Relaxed structures from a DFT study of interstitial Na at the stacking fault (4,1) on (0001) in SiC (P63mc); 4H polytype

They can include metastable forms, forms that only their symmetry keeps from distorting, and reference structures, such as a clean host or a free molecule. Many lattices were held, and may come from another functional. Learned potentials proposed many of the starting structures, and made any amorphous part.

A periodic cell with the fault and a point defect at one site (108 C, 1 Na and 108 Si atoms, charge +1), relaxed in r2SCAN:
217
Lattice="9.2277 -5.3276 0 0 10.6552 0 0 0 22.6585" pbc="T T T"
C 4.613 -2.663 1.884
C 7.69 -2.663 1.889
C 0 0.001 1.896
C 3.077 0.001 1.889
C 6.152 0.001 1.88
C 1.539 2.665 1.889
C 4.615 2.665 1.884
C 7.69 2.664 1.889
C 0 5.327 1.884
C 3.076 5.328 1.88
C 6.152 5.329 1.889
C 1.538 7.991 1.889
Si 6.15 -3.549 2.502
Si 1.541 -0.889 2.507
Si 4.618 -0.886 2.497
Si 7.688 -0.885 2.497
Si 0 1.779 2.507
Si 3.079 1.778 2.502
Si 6.151 1.773 2.497
Si 1.541 4.443 2.497
Si 4.611 4.441 2.497
Si 7.688 4.439 2.507
Si 0 7.101 2.502
Si 3.077 7.101 2.497
C 6.148 -3.549 4.391
C 1.545 -0.891 4.405
C 4.623 -0.887 4.387
C 7.685 -0.88 4.387
C 0 1.784 4.405
C 3.081 1.779 4.391
C 6.148 1.769 4.387
C 1.543 4.448 4.387
C 4.605 4.441 4.387
C 7.683 4.437 4.405
C 0 7.099 4.391
C 3.08 7.096 4.387
Si 7.68 -4.433 5.014
Si 3.1 -1.789 4.988
Si 6.157 -1.775 5.02
Si 1.548 0.894 5.014
Si 4.612 0.884 5.02
Si 7.687 0.893 5.02
Si 6.129 3.539 4.988
Si 0 3.58 4.988
Si 3.071 3.553 5.02
Si 1.541 6.221 5.02
Si 4.616 6.212 5.02
Si 0 8.869 5.014
C 7.67 -4.427 6.906
C 3.175 -1.832 6.885
C 6.172 -1.774 6.921
C 1.558 0.9 6.906
C 4.606 0.871 6.921
C 7.679 0.905 6.921
C 6.054 3.496 6.885
C 3.057 3.554 6.921
C 0 3.666 6.884
C 1.549 6.232 6.921
C 4.623 6.199 6.921
C 0 8.857 6.906
Si 1.715 -0.99 7.472
Si 0 1.981 7.472
Si 7.513 4.338 7.472
Si 6.146 -3.548 7.553
Si 4.653 -0.891 7.556
Si 7.674 -0.852 7.556
Si 6.129 1.745 7.556
Si 3.082 1.78 7.553
Si 4.575 4.437 7.556
Si 1.554 4.476 7.556
Si 0 7.098 7.554
Si 3.099 7.072 7.556
Na 0.001 0.001 8.199
C 6.153 -3.552 9.443
C 4.621 -0.89 9.441
C 7.689 -0.88 9.441
C 3.075 1.776 9.443
C 6.146 1.772 9.441
C 1.539 4.448 9.441
C 4.607 4.437 9.441
C 0 7.105 9.443
C 3.082 7.1 9.441
C 1.565 -0.903 9.467
C 0 1.808 9.467
C 7.663 4.425 9.467
Si 4.617 -2.665 10.077
Si 7.682 -2.651 10.084
Si 3.09 0.002 10.084
Si 6.152 0.001 10.078
Si 1.546 2.676 10.084
Si 4.611 2.663 10.077
Si 7.684 2.652 10.084
Si 0 5.331 10.077
Si 3.076 5.328 10.078
Si 6.138 5.329 10.084
Si 1.545 7.979 10.084
Si 0 0 10.303
C 4.612 -2.662 11.962
C 7.686 -2.663 11.97
C 3.078 0.003 11.97
C 6.152 0 11.962
C 1.541 2.665 11.97
C 4.616 2.665 11.962
C 7.691 2.661 11.97
C 0 5.326 11.962
C 3.076 5.328 11.962
C 6.15 5.331 11.97
C 1.537 7.989 11.971
C 0 0 12.088
Si 7.664 -4.424 12.633
Si 3.077 -1.776 12.597
Si 6.147 -1.773 12.597
Si 1.564 0.903 12.633
Si 4.618 0.891 12.597
Si 7.69 0.883 12.597
Si 0 3.553 12.597
Si 3.081 3.554 12.597
Si 6.151 3.552 12.597
Si 1.537 6.211 12.597
Si 4.61 6.219 12.597
Si 0 8.85 12.633
C 7.682 -4.435 14.5
C 3.076 -1.775 14.479
C 6.149 -1.775 14.479
C 1.545 0.893 14.5
C 4.616 0.89 14.479
C 7.69 0.886 14.479
C 0 3.552 14.479
C 3.078 3.553 14.479
C 6.152 3.552 14.479
C 1.537 6.214 14.479
C 4.612 6.218 14.479
C 0 8.871 14.5
Si 6.144 -3.547 15.121
Si 1.541 -0.889 15.121
Si 4.613 -0.886 15.113
Si 7.689 -0.889 15.113
Si 0 1.78 15.121
Si 3.083 1.781 15.121
Si 6.153 1.776 15.112
Si 1.539 4.439 15.113
Si 4.614 4.442 15.112
Si 7.687 4.438 15.121
Si 0 7.096 15.121
Si 3.074 7.104 15.113
C 6.149 -3.55 17.005
C 1.538 -0.888 17.005
C 4.613 -0.887 17
C 7.689 -0.888 17
C 0 1.777 17.005
C 3.079 1.778 17.005
C 6.153 1.776 17
C 1.538 4.439 17
C 4.614 4.441 17
C 7.689 4.44 17.005
C 0 7.101 17.005
C 3.075 7.104 17
Si 7.689 -4.439 17.632
Si 3.076 -1.776 17.631
Si 6.151 -1.774 17.631
Si 1.539 0.889 17.632
Si 4.615 0.889 17.631
Si 7.689 0.887 17.631
Si 0 3.553 17.631
Si 3.077 3.553 17.631
Si 6.151 3.552 17.631
Si 1.539 6.215 17.631
Si 4.613 6.216 17.631
Si 0 8.879 17.632
C 7.69 -4.439 19.521
C 3.076 -1.775 19.52
C 6.152 -1.775 19.52
C 1.538 0.889 19.521
C 4.614 0.889 19.52
C 7.69 0.888 19.52
C 0 3.552 19.52
C 3.076 3.553 19.52
C 6.152 3.552 19.52
C 1.538 6.216 19.52
C 4.614 6.216 19.52
C 0 8.88 19.521
Si 6.152 -3.551 20.141
Si 1.538 -0.887 20.142
Si 4.614 -0.887 20.14
Si 7.69 -0.887 20.14
Si 0 1.776 20.142
Si 3.076 1.777 20.141
Si 6.152 1.777 20.14
Si 1.538 4.44 20.14
Si 4.614 4.44 20.14
Si 7.69 4.44 20.142
Si 0 7.104 20.141
Si 3.076 7.104 20.14
C 6.152 -3.551 22.027
C 1.538 -0.887 22.029
C 4.613 -0.887 22.025
C 7.69 -0.888 22.025
C 0 1.776 22.029
C 3.076 1.777 22.027
C 6.153 1.777 22.025
C 1.538 4.44 22.025
C 4.615 4.441 22.025
C 7.691 4.441 22.029
C 0 7.104 22.027
C 3.076 7.105 22.025
Si 4.614 -2.663 22.65
Si 6.152 0.001 22.647
Si 4.615 2.665 22.65
Si 0 5.328 22.649
Si 3.076 5.328 22.647
Si 7.69 -2.663 22.652
Si 0 0.001 22.655
Si 3.076 0.001 22.652
Si 1.538 2.664 22.652
Si 7.69 2.665 22.652
Si 6.152 5.328 22.652
Si 1.538 7.992 22.652

A periodic cell with the fault and a point defect at one site (108 C, 1 Na and 108 Si atoms, charge +1), relaxed in r2SCAN:
217
Lattice="9.2277 -5.3276 0 0 10.6552 0 0 0 22.6585" pbc="T T T"
C 7.685 -2.661 1.883
C -0.001 0 1.886
C 3.076 0 1.886
C 6.15 0.002 1.886
C 9.226 -0.001 1.886
C 1.538 2.664 1.886
C 4.617 2.667 1.884
C 7.691 2.664 1.886
C 3.077 5.326 1.886
C 6.152 5.33 1.886
C 1.537 7.987 1.883
C 4.611 7.992 1.886
Si 6.149 -3.549 2.502
Si 9.222 -3.548 2.494
Si 4.614 -0.888 2.5
Si 7.686 -0.886 2.502
Si 3.081 1.779 2.494
Si 6.154 1.778 2.502
Si 1.537 4.441 2.5
Si 4.616 4.442 2.502
Si 7.689 4.44 2.5
Si 0 7.101 2.502
Si 3.075 7.101 2.501
Si 1.538 9.762 2.494
C 6.147 -3.549 4.393
C 9.219 -3.546 4.383
C 4.617 -0.889 4.391
C 7.685 -0.884 4.393
C 3.085 1.782 4.383
C 6.157 1.779 4.393
C 1.538 4.444 4.391
C 4.618 4.443 4.393
C 7.687 4.439 4.391
C 0 7.099 4.393
C 3.076 7.099 4.392
C 1.538 9.758 4.383
Si 6.153 -1.776 5.022
Si 9.224 -1.764 5.004
Si 1.538 0.889 4.964
Si 4.625 0.886 5.004
Si 7.69 0.889 5.022
Si 9.22 3.544 5.004
Si 3.079 3.563 5.004
Si 6.151 3.552 5.022
Si 1.538 6.217 5.022
Si 4.614 6.216 5.022
Si 7.679 6.214 5.004
Si 3.084 8.872 5.004
C 1.538 0.889 6.82
C 6.151 -1.774 6.925
C 9.215 -1.741 6.904
C 4.65 0.883 6.904
C 7.69 0.889 6.922
C 9.205 3.524 6.904
C 3.09 3.586 6.904
C 6.154 3.553 6.925
C 1.538 6.214 6.925
C 4.614 6.216 6.922
C 7.654 6.211 6.904
C 3.099 8.851 6.904
Si 9.129 -3.494 7.463
Si 4.618 -0.889 7.548
Si 3.175 1.834 7.463
Si 1.538 4.444 7.548
Si 7.687 4.438 7.548
Si 1.538 9.653 7.463
Si 7.676 -0.873 7.553
Si 6.171 1.782 7.553
Si 9.223 1.757 7.553
Si 4.628 4.454 7.553
Si 3.081 7.085 7.553
Si 6.133 7.11 7.553
Na 1.538 0.889 8.804
C 4.646 -0.905 9.444
C 7.686 -0.878 9.444
C 6.162 1.775 9.444
C 9.222 1.768 9.444
C 4.618 4.45 9.444
C 7.659 4.422 9.444
C 1.538 4.477 9.444
C 3.082 7.096 9.444
C 6.142 7.103 9.444
C 9.148 -3.505 9.48
C 3.156 1.823 9.48
C 1.539 9.676 9.48
Si 7.644 -2.637 10.098
Si 6.165 0.008 10.08
Si 9.215 0.008 10.08
Si 7.69 2.65 10.08
Si 4.66 2.691 10.098
Si 3.089 5.336 10.08
Si 6.139 5.335 10.081
Si 1.538 7.94 10.098
Si 4.615 7.978 10.08
Si 3.172 -0.055 10.159
Si 1.538 2.776 10.159
Si 9.132 5.273 10.159
C 7.679 -2.657 11.98
C 3.089 -0.006 12.005
C 6.152 0.003 11.967
C 9.226 0 11.967
C 1.538 2.679 12.005
C 4.625 2.671 11.98
C 7.692 2.663 11.967
C 3.078 5.327 11.966
C 6.152 5.33 11.967
C 9.216 5.321 12.005
C 1.538 7.979 11.98
C 4.612 7.991 11.966
Si 7.676 -4.431 12.615
Si 6.145 -1.771 12.606
Si 9.214 -1.767 12.615
Si 1.538 0.889 12.607
Si 4.628 0.896 12.615
Si 7.69 0.889 12.6
Si 3.09 3.561 12.615
Si 6.16 3.557 12.606
Si 1.538 6.208 12.606
Si 4.614 6.216 12.6
Si 0 8.864 12.615
Si 3.077 8.864 12.615
C 7.686 -4.436 14.489
C 6.147 -1.773 14.485
C 9.224 -1.773 14.489
C 1.538 0.889 14.483
C 4.618 0.891 14.489
C 7.69 0.888 14.481
C 3.08 3.554 14.489
C 6.156 3.555 14.485
C 1.538 6.211 14.485
C 4.614 6.216 14.481
C 0 8.876 14.49
C 3.076 8.876 14.489
Si 6.148 -3.549 15.119
Si 9.226 -3.55 15.118
Si 4.613 -0.886 15.12
Si 7.686 -0.886 15.119
Si 3.078 1.778 15.118
Si 6.155 1.779 15.119
Si 1.538 4.439 15.12
Si 4.618 4.442 15.119
Si 7.691 4.441 15.12
Si 0.001 7.1 15.119
Si 3.075 7.1 15.119
Si 1.538 9.766 15.118
C 6.15 -3.55 17.004
C 1.538 -0.887 17.003
C 4.613 -0.887 17.004
C 7.688 -0.887 17.004
C 0 1.777 17.003
C 3.076 1.777 17.003
C 6.153 1.777 17.004
C 1.538 4.439 17.004
C 4.615 4.441 17.004
C 7.69 4.441 17.004
C 0 7.103 17.004
C 3.076 7.103 17.004
Si 7.689 -4.438 17.632
Si 3.075 -1.776 17.632
Si 6.151 -1.775 17.633
Si 1.538 0.889 17.632
Si 4.614 0.889 17.632
Si 7.69 0.889 17.633
Si -0.001 3.553 17.632
Si 3.076 3.553 17.632
Si 6.152 3.553 17.633
Si 1.538 6.215 17.633
Si 4.614 6.216 17.633
Si 0 8.879 17.632
C 7.689 -4.439 19.52
C 3.075 -1.776 19.52
C 6.151 -1.775 19.521
C 1.537 0.888 19.52
C 4.613 0.889 19.52
C 7.689 0.888 19.52
C -0.001 3.552 19.52
C 3.076 3.552 19.52
C 6.152 3.552 19.521
C 1.538 6.216 19.52
C 4.613 6.216 19.52
C 0 8.88 19.52
Si 6.151 -3.551 20.141
Si 1.537 -0.888 20.141
Si 4.613 -0.887 20.141
Si 7.689 -0.887 20.141
Si -0.001 1.777 20.141
Si 3.075 1.777 20.142
Si 6.152 1.777 20.141
Si 1.537 4.44 20.141
Si 4.614 4.441 20.141
Si 7.689 4.44 20.141
Si -0.001 7.104 20.141
Si 3.076 7.104 20.141
C 6.151 -3.551 22.026
C 9.227 -3.551 22.026
C 1.537 -0.888 22.026
C 4.613 -0.887 22.026
C 7.689 -0.887 22.026
C 3.076 1.777 22.026
C 6.152 1.777 22.025
C 1.537 4.44 22.026
C 4.614 4.441 22.026
C 7.689 4.44 22.026
C -0.001 7.103 22.025
C 3.075 7.103 22.025
Si 7.687 -2.662 22.65
Si 4.615 2.665 22.65
Si 1.537 7.99 22.65
Si 4.612 -2.664 22.651
Si -0.001 0 22.651
Si 3.075 0 22.651
Si 6.151 0.001 22.651
Si 9.227 0 22.651
Si 1.537 2.665 22.651
Si 7.69 2.664 22.651
Si 3.076 5.328 22.651
Si 6.151 5.329 22.651

A periodic cell with the fault and a point defect at one site (108 C, 1 Na and 108 Si atoms, charge +1), relaxed in r2SCAN:
217
Lattice="9.2277 -5.3276 0 0 10.6552 0 0 0 22.6585" pbc="T T T"
Si 4.615 -2.664 0.01
Si 7.691 -2.664 0.011
Si 0.001 0 0.01
Si 3.077 0 0.009
Si 6.153 0 0.01
Si 1.538 2.663 0.01
Si 4.615 2.663 0.01
Si 7.691 2.663 0.011
Si 0.001 5.327 0.012
Si 3.077 5.327 0.011
Si 6.153 5.327 0.012
Si 1.539 7.991 0.01
C 4.615 -2.664 1.898
C 7.69 -2.664 1.898
C 0.001 0 1.898
C 3.077 0 1.897
C 6.153 0 1.898
C 1.539 2.664 1.898
C 4.615 2.664 1.898
C 7.691 2.664 1.898
C 0.001 5.328 1.899
C 3.077 5.328 1.898
C 6.153 5.328 1.899
C 1.539 7.991 1.898
Si 6.153 -3.552 2.519
Si 1.539 -0.888 2.518
Si 4.615 -0.888 2.518
Si 7.691 -0.888 2.519
Si 0.001 1.776 2.519
Si 3.077 1.776 2.518
Si 6.153 1.776 2.519
Si 1.538 4.44 2.519
Si 4.615 4.44 2.519
Si 7.69 4.44 2.519
Si 0.001 7.103 2.519
Si 3.077 7.103 2.519
C 6.153 -3.552 4.403
C 1.538 -0.888 4.403
C 4.615 -0.888 4.403
C 7.691 -0.888 4.403
C 0 1.776 4.403
C 3.076 1.777 4.403
C 6.152 1.776 4.403
C 1.538 4.441 4.403
C 4.615 4.441 4.403
C 7.69 4.44 4.403
C 0 7.103 4.403
C 3.077 7.104 4.403
Si 7.691 -4.44 5.028
Si 3.076 -1.776 5.027
Si 6.154 -1.777 5.027
Si 1.538 0.888 5.027
Si 4.615 0.888 5.027
Si 7.69 0.888 5.028
Si 0.001 3.552 5.028
Si 3.076 3.554 5.027
Si 6.152 3.552 5.028
Si 9.227 3.551 5.027
Si 1.538 6.217 5.028
Si 4.615 6.217 5.028
C 7.692 -4.441 6.922
C 3.076 -1.776 6.92
C 6.156 -1.778 6.918
C 1.538 0.888 6.92
C 4.615 0.888 6.921
C 7.689 0.886 6.922
C 9.224 3.55 6.918
C 0.003 3.552 6.922
C 3.076 3.557 6.918
C 6.15 3.552 6.922
C 1.538 6.218 6.922
C 4.615 6.218 6.922
Si 6.156 -3.553 7.537
Si 4.62 -0.891 7.529
Si 7.693 -0.89 7.537
Si 0.001 1.776 7.538
Si 3.076 1.782 7.529
Si 6.152 1.776 7.538
Si 9.225 1.775 7.537
Si 1.539 4.443 7.537
Si 4.614 4.443 7.537
Si 7.687 4.438 7.537
Si 3.076 7.104 7.538
Si 1.533 9.765 7.529
C 6.159 -3.555 9.428
C 4.624 -0.894 9.417
C 7.696 -0.892 9.428
C 0.001 1.776 9.432
C 3.077 1.787 9.417
C 6.152 1.775 9.432
C 9.221 1.772 9.428
C 1.539 4.447 9.427
C 4.614 4.447 9.427
C 7.684 4.435 9.427
C 3.076 7.104 9.432
C 1.529 9.762 9.417
Si 3.076 0 9.994
Si 6.163 -0.005 10.036
Si 1.537 2.675 10.036
Si 4.616 2.675 10.036
Si 9.218 5.323 10.035
Si 1.529 7.984 10.036
Si 4.624 7.984 10.036
Si 7.692 -2.665 10.055
Si 7.689 2.663 10.055
Si 0.001 5.327 10.053
Si 3.076 5.329 10.055
Si 6.152 5.327 10.053
C 3.076 -0.001 11.847
C 6.188 -0.007 11.931
C 1.526 2.698 11.931
C 4.627 2.698 11.931
C 0.001 5.327 11.949
C 6.152 5.327 11.949
C 9.192 5.321 11.931
C 1.515 7.963 11.931
C 4.638 7.963 11.931
C 7.689 -2.664 11.952
C 7.692 2.664 11.952
C 3.076 5.325 11.952
Si 1.438 0.945 12.492
Si 4.714 0.945 12.492
Si 3.076 8.763 12.492
Si 6.157 -1.779 12.578
Si 9.215 -1.762 12.581
Si 7.71 0.892 12.58
Si 9.224 3.549 12.578
Si 3.077 3.556 12.578
Si 6.166 3.566 12.58
Si 1.533 6.196 12.58
Si 4.62 6.196 12.58
Si 7.671 6.22 12.58
Na 3.077 -0.001 13.833
C 6.184 -1.795 14.474
C 9.225 -1.767 14.472
C 1.459 0.933 14.507
C 4.695 0.933 14.507
C 7.701 0.885 14.472
C 9.197 3.533 14.474
C 3.076 3.588 14.474
C 6.156 3.561 14.472
C 1.532 6.207 14.472
C 4.622 6.207 14.472
C 7.68 6.213 14.472
C 3.077 8.786 14.507
Si 9.182 -3.526 15.128
Si 7.704 -0.883 15.114
Si 6.199 1.802 15.128
Si 1.526 4.447 15.114
Si 4.626 4.447 15.114
Si 7.677 4.445 15.114
Si 3.077 7.049 15.128
Si -0.001 7.088 15.114
Si 6.154 7.088 15.114
Si 4.711 -0.944 15.192
Si 3.076 1.887 15.192
Si 1.442 9.711 15.192
C 9.217 -3.546 17.014
C 4.626 -0.895 17.041
C 7.691 -0.887 17.005
C 3.077 1.789 17.041
C 6.164 1.782 17.014
C 1.537 4.439 17.005
C 4.616 4.439 17.005
C 7.69 4.441 17.005
C 0.002 7.102 17.005
C 3.077 7.09 17.014
C 6.152 7.102 17.005
C 1.527 9.76 17.041
Si 7.695 0.886 17.647
Si -0.001 3.555 17.647
Si 6.154 3.555 17.647
Si 1.536 6.212 17.647
Si 4.618 6.212 17.647
Si 7.687 6.214 17.647
Si 6.168 -1.785 17.66
Si 1.527 0.894 17.651
Si 4.626 0.894 17.651
Si 9.213 3.542 17.66
Si 3.077 3.569 17.66
Si 3.077 8.865 17.651
C 6.158 -1.78 19.538
C 1.537 0.888 19.531
C 4.616 0.888 19.532
C 7.691 0.886 19.531
C 9.223 3.548 19.538
C 0.002 3.553 19.532
C 3.076 3.557 19.538
C 6.151 3.552 19.531
C 1.537 6.215 19.531
C 4.616 6.215 19.531
C 7.69 6.213 19.531
C 3.077 8.877 19.531
Si 4.616 -0.889 20.158
Si 7.693 -0.888 20.162
Si -0.001 1.776 20.158
Si 3.077 1.777 20.158
Si 6.154 1.776 20.158
Si 1.537 4.442 20.162
Si 4.616 4.441 20.162
Si 7.688 4.439 20.162
Si -0.001 7.1 20.162
Si 3.077 7.101 20.158
Si 6.154 7.1 20.162
Si 1.537 9.766 20.158
C 6.153 -3.553 22.04
C 1.539 -0.888 22.037
C 4.615 -0.888 22.037
C 7.691 -0.888 22.04
C 0 1.776 22.037
C 3.077 1.776 22.037
C 6.153 1.776 22.038
C 1.538 4.44 22.04
C 4.615 4.44 22.04
C 7.69 4.44 22.04
C 0.001 7.102 22.04
C 3.077 7.103 22.038

A periodic cell with the fault and a point defect at one site (108 C, 1 Na and 108 Si atoms, charge +1), relaxed in r2SCAN:
217
Lattice="9.2277 -5.3276 0 0 10.6552 0 0 0 22.6585" pbc="T T T"
Si 7.644 -2.636 0.027
Si 6.165 0.007 0.013
Si 9.216 0.009 0.013
Si 4.66 2.691 0.027
Si 7.689 2.65 0.013
Si 3.088 5.337 0.013
Si 6.139 5.335 0.013
Si 1.538 7.939 0.027
Si 4.615 7.978 0.013
Si 3.172 -0.055 0.091
Si 1.538 2.776 0.091
Si 9.132 5.273 0.091
C 4.613 -2.664 1.905
C 7.679 -2.657 1.913
C 3.088 -0.006 1.941
C 6.152 0.002 1.905
C 9.226 0 1.905
C 1.538 2.678 1.941
C 4.625 2.671 1.913
C 7.691 2.663 1.905
C 3.078 5.328 1.905
C 6.152 5.33 1.905
C 9.216 5.322 1.941
C 1.538 7.979 1.913
Si 9.216 -3.544 2.545
Si 7.688 -0.884 2.54
Si 3.088 1.783 2.545
Si 6.156 1.776 2.54
Si 9.226 1.773 2.54
Si 4.616 4.444 2.54
Si 3.079 7.101 2.54
Si 6.148 7.104 2.54
Si 1.538 9.754 2.545
Si 4.629 -0.896 2.554
Si 7.675 4.432 2.554
Si 1.538 4.457 2.554
C 9.226 -3.55 4.42
C 4.619 -0.891 4.426
C 7.69 -0.886 4.419
C 3.078 1.777 4.42
C 6.153 1.775 4.419
C 9.226 1.775 4.419
C 1.538 4.446 4.426
C 4.614 4.441 4.419
C 7.685 4.437 4.426
C 3.077 7.103 4.419
C 6.151 7.103 4.419
C 1.538 9.765 4.42
Si 3.077 -1.777 5.054
Si 6.155 -1.778 5.056
Si 1.538 0.888 5.05
Si 4.616 0.887 5.054
Si 7.69 0.888 5.054
Si 6.148 3.55 5.056
Si -0.001 3.554 5.054
Si 3.077 3.554 5.054
Si 9.226 3.55 5.054
Si 1.538 6.22 5.056
Si 4.614 6.216 5.054
Si 7.687 6.215 5.054
C 7.689 -4.44 6.939
C 3.076 -1.776 6.939
C 6.153 -1.777 6.941
C 1.538 0.888 6.937
C 4.614 0.887 6.939
C 7.689 0.888 6.94
C 0 3.552 6.939
C 3.075 3.552 6.939
C 6.15 3.551 6.941
C 1.538 6.217 6.941
C 4.613 6.215 6.94
C -0.001 8.879 6.939
Si 6.152 -3.553 7.564
Si 1.538 -0.888 7.562
Si 4.614 -0.889 7.563
Si 7.69 -0.888 7.564
Si 0 1.775 7.562
Si 3.075 1.775 7.562
Si 6.151 1.775 7.564
Si 1.538 4.44 7.563
Si 4.613 4.439 7.564
Si 7.689 4.439 7.563
Si -0.001 7.104 7.564
Si 3.076 7.104 7.564
C 1.537 -0.888 9.445
C 4.613 -0.889 9.445
C 7.689 -0.889 9.446
C -0.001 1.775 9.445
C 3.075 1.775 9.445
C 6.151 1.775 9.446
C 9.227 1.776 9.446
C 1.537 4.439 9.445
C 4.613 4.439 9.446
C 7.689 4.439 9.445
C 3.075 7.103 9.446
C 6.151 7.103 9.446
Si 4.613 -2.664 10.068
Si 7.689 -2.665 10.068
Si -0.001 -0.001 10.068
Si 3.075 -0.001 10.068
Si 6.151 -0.001 10.068
Si 1.537 2.663 10.068
Si 4.613 2.663 10.068
Si 7.689 2.663 10.068
Si -0.001 5.327 10.068
Si 3.075 5.327 10.068
Si 6.151 5.327 10.068
Si 1.537 7.991 10.068
C 9.227 -5.328 11.955
C 4.614 -2.664 11.953
C 7.689 -2.664 11.954
C 3.075 0 11.955
C 6.152 -0.001 11.953
C 1.537 2.664 11.955
C 4.613 2.663 11.954
C 7.688 2.663 11.953
C -0.001 5.328 11.953
C 3.075 5.328 11.953
C 6.151 5.327 11.953
C 1.537 7.991 11.954
Si 6.151 -1.776 12.573
Si 9.227 -1.775 12.573
Si 1.537 0.888 12.574
Si 4.614 0.887 12.573
Si 7.689 0.888 12.573
Si 3.075 3.553 12.573
Si 6.151 3.551 12.573
Si 9.226 3.551 12.573
Si 1.537 6.216 12.573
Si 4.613 6.215 12.573
Si 7.688 6.215 12.573
Si 3.076 8.878 12.573
C 6.151 -1.776 14.461
C 9.226 -1.773 14.461
C 1.537 0.888 14.464
C 4.616 0.888 14.461
C 7.689 0.888 14.461
C 9.225 3.55 14.461
C 3.076 3.555 14.461
C 6.151 3.552 14.461
C 1.537 6.216 14.461
C 4.613 6.216 14.461
C 7.686 6.215 14.461
C 3.077 8.877 14.461
Si 6.148 -3.55 15.085
Si 9.222 -3.548 15.078
Si 4.615 -0.888 15.083
Si 7.686 -0.886 15.085
Si 3.081 1.779 15.078
Si 6.154 1.778 15.085
Si 1.537 4.442 15.083
Si 4.616 4.442 15.085
Si 7.688 4.439 15.083
Si -0.001 7.101 15.085
Si 3.075 7.101 15.085
Si 1.537 9.761 15.078
C 6.146 -3.548 16.981
C 9.218 -3.545 16.972
C 4.616 -0.889 16.979
C 7.685 -0.884 16.981
C 3.085 1.782 16.972
C 6.157 1.779 16.981
C 1.538 4.444 16.979
C 4.618 4.444 16.981
C 7.687 4.439 16.979
C -0.001 7.099 16.981
C 3.076 7.099 16.981
C 1.538 9.757 16.972
Si 1.538 0.889 17.549
Si 6.152 -1.776 17.609
Si 9.224 -1.764 17.59
Si 4.625 0.886 17.59
Si 7.689 0.889 17.609
Si 9.22 3.544 17.59
Si 3.079 3.564 17.59
Si 6.151 3.552 17.609
Si 1.538 6.217 17.609
Si 4.613 6.216 17.609
Si 7.678 6.214 17.59
Si 3.084 8.872 17.59
C 1.538 0.889 19.406
C 6.15 -1.774 19.511
C 9.214 -1.741 19.49
C 4.65 0.883 19.49
C 7.69 0.889 19.508
C 9.205 3.524 19.49
C 3.089 3.587 19.49
C 6.153 3.554 19.511
C 1.538 6.215 19.511
C 4.614 6.217 19.508
C 7.654 6.211 19.49
C 3.099 8.852 19.49
Si 9.129 -3.493 20.048
Si 3.175 1.834 20.048
Si 1.538 9.654 20.048
Si 4.617 -0.889 20.135
Si 7.676 -0.873 20.139
Si 6.171 1.782 20.139
Si 9.222 1.758 20.139
Si 1.538 4.445 20.135
Si 7.686 4.439 20.135
Si 4.628 4.455 20.139
Si 3.081 7.085 20.139
Si 6.133 7.11 20.139
Na 1.538 0.889 21.391
C 4.646 -0.905 22.03
C 7.686 -0.877 22.03
C 6.162 1.775 22.03
C 9.221 1.769 22.03
C 7.659 4.422 22.03
C 1.538 4.477 22.03
C 4.618 4.451 22.03
C 3.083 7.096 22.03
C 6.141 7.103 22.03
C 9.148 -3.504 22.063
C 3.156 1.823 22.063
C 1.538 9.675 22.063
